Relaxed structures: amorphous Si16Te52Se32

A learned potential made each cell by melting and quenching, and DFT then relaxed it at 0 K.

A cell of the glass, with its volume free (32 Se, 16 Si and 52 Te atoms), relaxed in r2SCAN+rVV10:
100
Lattice="15.0808 0 0 0 15.0808 0 0 0 15.0808" pbc="T T T"
Se 5.304 10.821 0.614
Si 6.001 7.022 0.992
Si 6.478 12.723 1.167
Se 7.126 5.049 1.314
Te 14.359 5.559 1.39
Te 13.468 9.313 1.504
Te 8.928 12.214 1.542
Se 3.851 7.225 1.742
Te 10.61 7.21 1.896
Te 0.613 3.019 2.041
Se 7.349 8.477 2.121
Te 14.294 13.48 2.346
Te 1.495 15.038 2.364
Te 12.068 0.093 2.45
Te 3.318 3.396 2.517
Si 4.342 11.259 2.643
Si 8.34 6.484 2.651
Se 2.044 11.253 2.712
Te 9.999 2.75 3.098
Se 5.318 13.283 3.092
Te 12.202 5.259 3.156
Te 8.109 0.724 3.283
Te 12.754 10.803 3.718
Se 1.091 7.917 4.151
Se 4.722 9.685 4.253
Si 2.446 9.753 4.394
Te 13.766 2.877 4.669
Se 7.718 5.574 4.684
Te 10.287 9.932 4.685
Te 9.041 12.412 4.658
Te 3.17 4.963 4.773
Te 11.167 14.463 5.04
Te 6.43 1.889 5.182
Te 14.145 14.157 5.687
Te 11.21 2.513 5.838
Te 13.813 5.439 5.916
Te 2.188 14.716 6.003
Si 0.88 8.224 6.436
Si 7.925 6.884 6.525
Se 2.006 10.217 6.586
Se 7.237 9.073 6.654
Te 6.228 14.754 6.82
Te 3.857 3.355 6.902
Se 1.752 1.949 7.157
Se 10.056 6.696 7.323
Te 13.653 8.606 7.35
Se 2.15 6.649 7.572
Se 4.777 12.102 7.936
Se 6.378 5.961 7.961
Te 0.31 4.907 8.1
Te 10.516 10.603 8.094
Te 8.633 14.2 8.079
Te 13.395 14.251 8.328
Te 12.761 1.989 8.524
Te 14.577 11.11 8.516
Te 2.508 13.287 8.451
Se 8.581 3.155 8.623
Si 6.494 8.137 8.628
Si 9.982 8.292 8.993
Se 4.454 8.699 9.394
Se 5.117 1.87 9.669
Si 4.611 10.946 9.931
Te 10.691 3.279 10.12
Si 7.365 2.072 10.232
Se 8.068 8.375 10.305
Te 11.849 7.565 10.533
Te 10.784 11.753 10.563
Te 1.073 7.626 10.81
Te 8.291 14.882 10.75
Se 1.211 0.289 10.936
Se 4.246 5.368 10.918
Se 2.72 11.63 10.925
Te 13.454 10.902 10.972
Se 0.843 3.832 11.217
Si 4.888 3.231 11.498
Te 6.454 11.277 11.592
Si 2.163 5.583 11.848
Se 12.706 14.829 11.767
Te 10.283 5.816 12.045
Se 7.079 3.299 12.176
Si 1.602 2.026 12.371
Te 4.658 13.271 12.536
Te 12.638 4.426 12.631
Si 14.815 14.867 12.615
Se 3.72 2.222 13.204
Te 0.343 8.72 13.214
Se 5.696 7.339 13.834
Te 0.41 12.708 13.781
Se 0.084 1.565 14.011
Se 2.662 9.443 13.959
Se 8.661 11.689 14.022
Te 11.493 14.388 14.017
Te 9.92 1.518 14.122
Se 2.231 5.595 14.13
Te 9.772 9.42 14.053
Te 12.295 10.511 14.402
Te 6.432 14.485 14.434
Si 3.529 7.425 14.582
Te 2.65 13.761 14.933
Te 11.678 3.434 15.034

A cell of the glass, with its volume free (32 Se, 16 Si and 52 Te atoms), relaxed in r2SCAN+rVV10:
100
Lattice="15.1318 0 0 0 15.1318 0 0 0 15.1318" pbc="T T T"
Se 15.11 9.402 0.156
Si 2.58 1.313 0.456
Se 0.606 2.471 0.699
Te 8.916 8.256 0.786
Te 6.116 8.26 0.926
Se 1.943 14.352 1.155
Te 2.113 10.287 1.416
Se 13.233 14.804 1.401
Se 12.417 7.234 1.511
Si 9.25 11.853 1.674
Te 6.72 12.093 1.65
Si 0.164 0.529 1.803
Te 6.174 1.771 1.896
Si 14.526 8.063 1.888
Se 3.709 2.468 2.028
Se 0.908 6.348 2.12
Se 10.065 13.939 2.197
Te 9.344 3.61 2.477
Te 11.909 3.281 3.274
Se 5.102 5.245 3.446
Se 10.186 10.633 3.4
Se 14.476 9.523 3.676
Si 13.116 14.971 3.691
Te 4.347 9.936 3.927
Se 0.045 0.762 4.091
Si 10.651 12.773 4.102
Te 7.038 10.454 4.284
Si 0.862 5.973 4.38
Te 6.414 1.538 4.627
Se 12.915 12.875 4.554
Se 11.53 1.144 4.672
Se 1.72 3.876 4.683
Se 7.749 7.913 4.741
Si 6.301 4.095 5.026
Te 3.582 14.951 4.997
Si 3.549 5.2 5.131
Te 1.604 12.926 5.059
Te 8.646 4.907 5.211
Se 13.897 6.101 5.256
Se 2.465 7.169 5.513
Si 13.757 8.374 5.516
Se 9.401 13.413 5.839
Se 11.601 8.76 6.187
Te 3.089 10.889 6.219
Se 4.908 4.507 6.834
Te 6.367 7.957 6.939
Se 14.882 9.193 7.324
Te 4.773 14.132 7.316
Te 8.605 1.44 7.526
Te 14.788 13.792 7.534
Te 7.484 10.437 7.648
Te 10.968 12.256 7.811
Te 13.838 2.766 7.984
Te 0.912 1.098 8.126
Si 12.776 8.838 8.2
Te 8.408 5.453 8.528
Te 12.228 14.598 8.529
Te 4.666 1.446 8.821
Te 10.106 3.245 8.939
Se 0.946 6.027 8.853
Se 12.366 6.661 8.947
Se 3.801 8.814 8.944
Te 8.144 14.35 9.116
Te 2.226 12.433 9.431
Se 12.198 10.396 9.676
Si 14.165 5.836 10.069
Te 4.621 6.602 10.22
Se 13.519 3.606 10.387
Te 7.515 10.033 10.366
Te 4.269 10.852 10.42
Te 5.819 14.905 10.685
Si 2.209 6.042 10.769
Te 5.576 3.732 10.953
Te 9.711 8.468 10.971
Te 0.086 11.625 10.983
Te 10.312 0.189 11.161
Te 8.274 6.169 11.224
Se 1.788 3.934 11.638
Te 14.948 0.483 12.216
Si 14.537 6.797 12.226
Se 1.493 7.709 12.187
Te 10.049 12.761 12.259
Te 7.311 12.616 12.589
Si 3.778 3.528 12.676
Se 12.89 8.256 12.887
Te 12.41 0.154 13.181
Te 7.515 2.822 13.244
Te 0.682 13.166 13.157
Te 3.581 1.063 13.305
Te 5.043 8.985 13.622
Te 11.652 3.15 13.732
Se 14.336 5.247 13.917
Se 10.558 5.555 14.133
Si 12.54 6.579 14.447
Te 4.049 5.181 14.516
Te 3.589 11.197 14.479
Te 6.843 5.201 14.578
Te 9.912 10.531 14.735
Te 6.951 14.161 14.869
Te 9.593 1.907 15.081

A cell of the glass, with its volume free (32 Se, 16 Si and 52 Te atoms), relaxed in r2SCAN+rVV10:
100
Lattice="14.9533 0 0 0 14.9533 0 0 0 14.9533" pbc="T T T"
Se 3.019 6.094 0.074
Te 6.362 12.142 0.138
Si 13.62 1.92 0.22
Se 10.806 8.343 0.182
Se 14.863 3.826 0.381
Se 5.575 3.843 0.839
Si 11.027 6.307 1.17
Se 3.031 9.422 1.151
Se 5.552 0.302 1.309
Si 6.998 2.085 1.324
Te 2.78 12.946 1.498
Te 13.209 11.741 1.747
Si 1.34 0.027 1.813
Te 9.224 9.673 1.785
Se 12.196 2.248 2
Si 3.435 7.323 1.972
Se 2.436 1.972 2.384
Si 13.73 3.919 2.363
Se 9.312 5.496 2.436
Te 13.104 6.359 2.622
Se 5.652 7.521 2.576
Te 11.133 13.423 2.693
Te 6.567 11.413 2.902
Te 8.134 2.381 3.551
Si 5.689 14.881 3.607
Se 0.053 14.723 3.681
Te 1.946 6.551 3.829
Te 7.887 13.596 3.891
Te 10.944 9.57 4.011
Si 1.064 1.763 4.191
Te 5.923 5.648 4.276
Se 14.638 3.601 4.444
Se 3.88 13.929 4.446
Se 5.941 1.867 4.76
Te 10.624 5.361 4.764
Te 0.184 10.655 4.804
Te 11.836 14.819 5.015
Te 2.451 8.856 5.244
Te 9.068 8.465 5.715
Te 13.445 8.351 6.162
Te 5.183 7.468 6.29
Te 5.652 10.902 6.349
Te 2.281 1.474 6.392
Te 1.821 12.129 6.469
Te 10.215 2.683 6.686
Te 8.322 4.642 6.697
Te 10.598 13.465 7.041
Te 5.243 13.575 7.082
Se 12.119 6.335 7.318
Te 8.216 10.538 7.339
Te 0.439 2.979 7.805
Te 13.404 0.968 7.886
Te 13.237 12.262 8.079
Te 8.576 0.988 8.331
Te 12.277 9.717 8.344
Te 6.677 2.936 8.505
Te 5.015 5.984 8.63
Te 1.296 8.877 8.844
Te 1.334 6.023 8.907
Se 0.903 11.795 8.934
Te 13.602 5.616 9.358
Te 9.117 7.113 9.433
Te 6.501 13.147 9.605
Se 12.108 1.731 9.966
Se 3.291 2.186 10.117
Te 6.542 7.88 10.159
Te 4.759 11.276 10.707
Te 11.181 13.056 10.727
Se 0.293 14.952 11.223
Te 9.261 3.636 11.346
Si 0.756 9.101 11.308
Te 10.802 10.428 11.42
Si 13.679 1.618 11.625
Se 10.563 7.173 11.56
Te 7.731 10.539 11.636
Se 14.935 11.18 11.604
Si 1.639 1.787 11.661
Se 0.082 3.446 11.852
Si 4.475 2.456 12.055
Se 6.332 1.109 12.207
Se 4.917 4.705 12.167
Se 14.229 7.535 12.153
Se 2.857 8.601 12.24
Te 3.644 13.336 12.27
Te 9.337 14.137 12.531
Si 9.731 5.535 12.921
Si 7.758 2.663 13.075
Se 12.227 1.523 13.387
Se 2.93 1.664 13.557
Si 6.508 4.452 13.802
Te 1.794 12.152 13.917
Te 12.363 11.63 14.046
Se 7.859 6.281 14.066
Te 6.934 9.578 14.083
Se 11.497 5.01 14.273
Si 2.208 8.151 14.375
Te 14.662 8.463 14.522
Te 9.708 12.496 14.753
Se 14.902 0.062 14.942
Se 8.837 1.88 14.93

A cell of the glass, with its volume free (32 Se, 16 Si and 52 Te atoms), relaxed in r2SCAN+rVV10:
100
Lattice="15.1204 0 0 0 15.1204 0 0 0 15.1204" pbc="T T T"
Te 13.818 13.794 0.167
Se 4.118 4.543 0.258
Te 10.66 1.005 0.788
Se 2.547 1.097 1.14
Te 5.928 8.101 1.055
Se 2.054 7.461 1.2
Te 7.111 10.575 1.285
Si 3.662 9.109 1.386
Si 0.58 2.251 1.639
Te 11.654 13.146 1.782
Te 8.345 14.944 1.794
Se 13.844 7.405 2.044
Te 12.713 10.56 2.158
Se 14.069 0.928 2.287
Se 12.215 4.056 2.301
Te 5.082 13.703 2.27
Se 8.416 5.064 2.834
Te 0.764 13.145 2.999
Se 0.876 3.888 3.223
Si 12.262 6.165 3.185
Te 4.612 1.102 3.436
Te 0.916 10.471 3.514
Te 10.067 7.355 3.588
Te 3.696 10.196 3.613
Te 7.928 10.801 3.91
Te 9.008 1.482 4.006
Si 13.802 3.81 3.958
Se 5.078 4.345 4.386
Te 11.638 9.685 4.521
Si 7.244 5.133 4.708
Se 13.459 5.773 5.112
Se 13.336 1.928 5.184
Se 2.66 7.046 5.301
Te 2.416 13.865 5.282
Te 6.277 12.384 5.527
Te 10.152 14.536 5.494
Se 6.632 7.179 5.625
Te 6.314 0.867 5.654
Si 4.654 6.04 5.834
Te 8.148 3.591 6.631
Te 2.142 11.734 6.943
Te 14.165 13.549 7.059
Te 1.181 2.472 7.154
Te 4.819 10.708 7.164
Te 8.898 10.507 7.442
Si 2.367 6.794 7.533
Te 4.25 0.467 7.629
Te 13.574 2.851 7.596
Te 10.466 4.85 7.582
Te 13.339 9.716 7.779
Te 10.794 8.583 7.855
Te 8.753 14.85 7.867
Se 4.159 5.448 8.005
Se 0.25 6.146 8.111
Se 2.492 8.724 8.769
Te 0.814 14.803 8.799
Te 12.173 12.851 8.852
Te 11.056 0.2 9.405
Te 5.39 2.134 9.452
Se 7.755 6.687 9.466
Si 0.717 7.648 9.781
Te 1.878 2.797 9.861
Si 9.545 5.331 9.885
Te 8.595 11.885 9.857
Te 14.074 9.326 10.436
Te 14.52 3.462 10.822
Se 8.832 3.408 10.898
Se 11.389 6.306 10.884
Te 1.079 12.991 10.947
Te 6.864 0.322 11.019
Te 5.343 13.204 11.325
Se 1.499 6.36 11.476
Si 6.738 6.76 11.519
Se 5.09 5.16 11.602
Te 8.626 9.848 11.702
Te 13.509 1.02 11.828
Te 5.931 9.124 11.751
Te 2.693 8.394 12.454
Te 13.105 12.581 12.748
Se 3.726 2.222 12.802
Te 0.782 15.086 12.753
Si 8.662 4.235 13.028
Te 10.159 0.276 13.248
Si 11.503 6.035 13.173
Se 8.153 6.452 13.275
Se 11.057 11.319 13.35
Se 3.898 13.657 13.374
Si 5.195 3.854 13.484
Te 8.978 13.008 13.486
Se 13.721 5.848 13.616
Se 10.672 4.099 14.082
Se 7.193 2.948 14.177
Se 14.472 9.46 14.278
Se 11.05 7.905 14.454
Si 1.525 8.848 14.598
Se 0.502 3.267 14.651
Si 2.724 2.829 14.757
Te 5.813 14.683 14.911
Si 13.259 7.619 14.969
Se 2.898 10.646 14.958

A cell of the glass, with its volume free (32 Se, 16 Si and 52 Te atoms), relaxed in r2SCAN+rVV10:
100
Lattice="15.1722 0 0 0 15.1722 0 0 0 15.1722" pbc="T T T"
Te 4.949 0.758 0.141
Se 10.657 4.976 0.331
Se 11.894 8.887 0.5
Se 0.241 7.85 0.679
Te 4.463 3.39 0.859
Si 8.433 4.846 0.878
Si 11.134 11.008 0.939
Si 8.65 1.332 1.104
Te 14.699 5.437 1.527
Se 6.973 15.015 1.476
Te 3.301 13.067 1.559
Se 10.553 0.273 1.719
Te 0.028 0.538 1.928
Se 7.743 6.759 1.938
Te 8.854 11.097 2.043
Se 8.083 3.178 2.388
Te 2.935 8.809 2.445
Te 5.501 9.726 2.36
Se 12.65 12.032 2.353
Te 1.555 11.316 2.636
Te 13.624 2.675 2.803
Te 2.884 3.389 3.108
Te 10.137 9.093 3.596
Te 5.088 13.497 4.128
Te 9.663 14.646 4.056
Te 10.754 4.921 4.23
Te 14.413 7.554 4.164
Te 14.902 14.359 4.272
Te 11.817 11.05 4.604
Te 5.974 10.867 4.888
Te 15.083 3.672 4.958
Te 4.692 4.108 5.05
Te 6.09 1.704 5.061
Te 11.994 7.099 5.438
Te 11.379 0.934 5.642
Te 1.794 0.328 5.746
Te 3.423 9.434 5.667
Te 7.646 8.069 5.925
Te 10.006 3.249 6.32
Te 3.207 13.239 6.267
Te 0.952 7.794 6.428
Te 8.901 12.504 6.648
Te 14.832 11.073 6.662
Te 14.118 2.349 7.268
Te 5.707 0.512 7.479
Te 1.621 5.338 7.602
Te 5.601 7.391 7.691
Te 9.385 9.435 7.718
Te 11.543 13.243 7.828
Te 12.761 4.486 8.332
Te 13.529 9.303 8.278
Te 3.303 9.813 8.435
Se 6.442 3.787 8.649
Te 1.422 11.924 8.643
Te 14.284 14.337 8.551
Te 10.315 6.933 8.661
Si 7.999 13.426 8.802
Te 8.117 0.764 8.894
Se 5.82 12.65 8.972
Si 6.6 5.93 9.48
Te 11.69 11.016 9.53
Te 14.968 5.678 9.631
Se 2.799 2.843 9.929
Si 4.92 3.616 10.347
Te 8.622 6.57 10.79
Se 8.841 12.549 10.769
Si 13.75 15.149 10.822
Se 3.056 14.366 10.873
Si 6.63 11.985 10.982
Se 11.478 0.178 11.134
Se 4.915 5.8 11.058
Se 14.395 2.18 11.162
Se 6.151 9.758 11.218
Si 3.417 1.344 11.554
Se 5.554 2.061 11.898
Se 10.896 3.805 11.871
Se 11.846 8.373 11.943
Si 12.335 2.053 12.103
Se 1.806 7.403 12.385
Se 5.618 13.037 12.724
Te 14.573 13.712 12.696
Se 13.306 6.626 12.859
Si 1.837 14.242 12.861
Se 14.707 10.128 13.252
Si 6.694 9.7 13.423
Se 2.232 1.258 13.526
Si 15.115 7.919 13.6
Si 12.461 9.797 13.631
Te 2.526 5.345 13.809
Te 11.284 12.025 13.811
Se 8.634 8.628 13.939
Se 8.718 1.909 14.062
Si 10.615 3.206 14.071
Se 7.172 5.05 14.13
Te 0.027 4.251 14.207
Se 6.99 11.818 14.243
Se 2.35 12.526 14.186
Se 12.472 1.921 14.405
Se 5.19 8.282 14.488
Si 7.16 7.201 14.926

A cell of the glass, with its volume free (32 Se, 16 Si and 52 Te atoms), relaxed in r2SCAN+rVV10:
100
Lattice="15.1187 0 0 0 15.1187 0 0 0 15.1187" pbc="T T T"
Se 4.005 3.398 0.218
Se 9.199 3.847 0.187
Te 0.002 15.002 0.338
Te 10.797 0.622 0.938
Se 1.836 6.146 1.233
Si 0.093 4.637 1.313
Te 2.711 11.448 1.435
Te 13.022 5.878 1.628
Se 5.302 7.503 1.594
Si 7.469 8.269 1.634
Te 11.903 9.769 1.583
Te 10.398 12.116 1.641
Te 6.871 12.67 1.624
Te 13.44 1.706 2.074
Si 8.663 4.644 2.294
Se 9.03 6.886 2.631
Te 4.422 13.252 2.741
Se 6.507 4.059 2.802
Se 0.502 3.14 2.952
Te 14.617 14.024 2.975
Te 0.572 11.334 3.155
Se 7.272 9.876 3.282
Se 14.29 6.827 3.637
Si 5.493 8.446 3.66
Te 10.254 3.677 3.988
Te 11.33 9.146 4.206
Te 8.838 1.271 4.419
Se 4.699 1.613 4.583
Si 6.754 2.665 4.611
Se 3.654 9.429 4.566
Te 11.324 13.396 4.593
Te 13.199 10.762 5.392
Te 6.863 13.832 5.402
Te 14.234 5.004 5.482
Te 6.136 6.84 5.456
Te 0.269 1.007 5.612
Te 9.052 12.13 5.627
Se 2.852 4.52 6.116
Te 2.657 12.81 6.062
Te 0.224 8.967 6.15
Si 4.461 2.928 6.451
Si 4.702 8.626 6.459
Se 6.64 3.571 6.729
Te 15.021 13.64 6.783
Te 12.182 14.503 7.12
Te 9.236 6.626 7.4
Te 13.574 6.863 7.51
Se 5.819 10.304 7.568
Te 14.834 2.592 7.841
Te 6.229 14.877 7.883
Si 2.025 3.56 8.03
Te 10.024 9.17 8.016
Se 10.764 3.312 8.111
Se 3.407 7.804 8.162
Se 3.638 1.969 8.354
Te 0.48 10.522 8.459
Te 3.881 13.162 8.474
Te 9.08 13.623 9.069
Te 11.4 5.591 9.155
Te 11.664 12.595 9.223
Si 4.771 9.236 9.305
Se 1.638 5.099 9.702
Te 13.434 9.386 9.763
Te 11.619 1.639 9.858
Te 1.907 14.532 10.093
Se 5.335 4.858 10.297
Se 6.301 8.24 10.668
Se 3.488 10.563 10.706
Te 10.234 8.549 10.775
Se 7.178 10.444 10.887
Te 9.377 0.507 10.972
Si 3.239 4.598 11.237
Te 0.149 12.753 11.294
Te 13.063 4.141 11.392
Se 5.878 13.709 11.363
Te 0.141 8.129 11.498
Se 8.845 4.398 11.693
Si 5.332 11.506 11.695
Se 2.695 2.49 11.899
Te 10.533 11.109 11.928
Si 6.604 4.287 12.121
Se 6.375 2.088 12.75
Te 13.508 6.514 12.784
Te 13.461 0.411 12.865
Se 2.94 6.149 12.893
Te 13 11.018 13.228
Si 4.235 2.028 13.536
Si 5.489 13.776 13.637
Si 8.659 5.454 13.748
Se 6.426 5.904 13.74
Te 11.789 2.264 13.94
Se 5.014 11.543 13.953
Te 0.965 12.476 14.037
Te 10.149 7.499 14.078
Se 3.625 15.021 14.131
Se 0.358 3.616 14.369
Te 8.078 9.245 14.52
Te 11.76 13.36 14.541
Si 2.311 4.753 14.616
Se 7.25 14.471 14.894
